Relaxed point defects in Ti5Sb3Si (P63/mcm)

Each is one defect in a periodic cell, named by the atoms that it adds and removes. Nearby atoms may have rearranged, and its site needn't be the most stable one. Unless it was free, the lattice is the bulk crystal's, which may come from another functional.

One interstitial O atom (OSb18Si6Ti30), relaxed in PBEsol with the lattice free:
55
Lattice="4.0851 -7.0164 -5.4288 -8.2216 -0.0291 -5.4295 4.1362 7.0467 -5.4299" pbc="T T T"
Si 0.022 -0.018 -13.542
Ti -3.028 -5.195 -12.216
Sb -1.62 -2.768 -12.207
Ti 1.067 -1.869 -12.2
Ti -2.148 -0.024 -12.216
Sb 3.241 -0.023 -12.199
Ti 6.095 0.053 -12.201
Ti 1.109 1.833 -12.189
Sb -1.563 2.71 -12.21
Ti -4.097 -2.376 -10.854
Si 0.007 -0.016 -10.852
Ti -4.086 2.344 -10.857
Ti 4.157 2.338 -10.852
Ti -0.053 -4.688 -10.814
Ti 3.936 -2.362 -10.791
Sb -2.501 -4.287 -9.481
Ti -1.086 -1.848 -9.485
Sb -3.229 -0.015 -9.495
Ti 2.145 -0.005 -9.488
Sb 4.982 -0.014 -9.491
Ti -1.054 1.819 -9.47
Sb 1.669 2.766 -9.5
Sb -2.483 4.242 -9.518
Sb 1.56 -2.782 -9.447
Ti -0.119 4.647 -8.183
Ti -0.011 -4.714 -8.114
Ti -4.078 -2.371 -8.118
Ti 4.088 -2.35 -8.095
Si 0.008 -0.028 -8.114
Ti -4.125 2.336 -8.147
Ti 4.158 2.372 -8.144
Sb 2.5 -4.274 -6.773
Sb -1.592 -2.799 -6.767
Ti 1.087 -1.87 -6.754
Ti -6.839 -1.806 -6.791
Ti -2.133 -0.07 -6.762
Sb -4.905 0.033 -6.776
Sb 3.242 0.013 -6.775
Ti 1.07 1.834 -6.781
Sb -1.739 2.673 -6.764
O 0.862 3.784 -6.763
Sb 2.906 4.453 -6.781
Ti -4.097 -2.382 -5.462
Si -8.171 -0.055 -5.461
Si 0.023 -0.014 -5.422
Ti 3.051 -5.232 -4.076
Sb 1.669 -2.782 -4.068
Sb -3.231 -0.052 -4.051
Ti -6.065 -0.029 -4.059
Ti 2.165 0.007 -4.062
Ti -1.073 1.807 -4.061
Sb 1.642 2.777 -4.052
Ti 3.074 5.213 -4.087
Ti -1.031 -1.854 -4.042
Si 0.048 -0.017 -2.686
